Relaxed crystal structures

Cs2KYCl6 (Fm-3m), relaxed in r2SCAN0:
{"group": "Fm-3m", "cell": {"a": 11.176}, "sites": [["Cs", "8c", 0.25, 0.25, 0.25], ["K", "4a", 0, 0, 0], ["Y", "4b", 0.5, 0.5, 0.5], ["Cl", "24e", 0.2656, 0, 0]]}

K3YCl6 (Fm-3m), relaxed in r2SCAN0:
{"group": "Fm-3m", "cell": {"a": 11.08}, "sites": [["K", "8c", 0.25, 0.25, 0.25], ["K", "4a", 0, 0, 0], ["Y", "4b", 0.5, 0.5, 0.5], ["Cl", "24e", 0.2644, 0, 0]]}

Cs2KYBr6 (Fm-3m), relaxed in r2SCAN0:
{"group": "Fm-3m", "cell": {"a": 11.759}, "sites": [["Cs", "8c", 0.25, 0.25, 0.25], ["K", "4a", 0, 0, 0], ["Y", "4b", 0.5, 0.5, 0.5], ["Br", "24e", 0.2642, 0, 0]]}

Fr2KYCl6 (Fm-3m), relaxed in r2SCAN0:
{"group": "Fm-3m", "cell": {"a": 11.217}, "sites": [["Fr", "8c", 0.25, 0.25, 0.25], ["K", "4a", 0, 0, 0], ["Y", "4b", 0.5, 0.5, 0.5], ["Cl", "24e", 0.2662, 0, 0]]}

Fr2KYCl6 (I4/m), relaxed in r2SCAN0:
{"group": "I4/m", "cell": {"a": 7.884, "c": 11.324}, "sites": [["Fr", "4d", 0, 0.5, 0.25], ["K", "2a", 0, 0, 0], ["Y", "2b", 0, 0, 0.5], ["Cl", "4e", 0, 0, 0.2675], ["Cl", "8h", 0.2293, 0.3056, 0]]}

Fr2KYCl6 (C2/m), relaxed in r2SCAN0:
{"group": "I2/m", "cell": {"a": 8.02, "b": 7.86, "c": 11.174, "beta": 90.48}, "sites": [["Fr", "4i", 0.5018, 0, 0.2489], ["K", "2a", 0, 0, 0], ["Y", "2c", 0.5, 0.5, 0], ["Cl", "4i", 0.0476, 0, 0.2676], ["Cl", "8j", 0.2699, 0.2643, -0.0256]]}

Fr2KYCl6 (P-3m1), relaxed in r2SCAN0:
{"group": "P-3m1", "cell": {"a": 7.648, "c": 7.708}, "sites": [["Fr", "2d", "1/3", "2/3", 0.8349], ["K", "1b", 0, 0, 0.5], ["Y", "1a", 0, 0, 0], ["Cl", "6i", 0.1603, 0.8397, 0.2021]]}

KTl2YCl6 (Fm-3m), relaxed in r2SCAN0:
{"group": "Fm-3m", "cell": {"a": 11.036}, "sites": [["Tl", "8c", 0.25, 0.25, 0.25], ["K", "4a", 0, 0, 0], ["Y", "4b", 0.5, 0.5, 0.5], ["Cl", "24e", 0.2638, 0, 0]]}
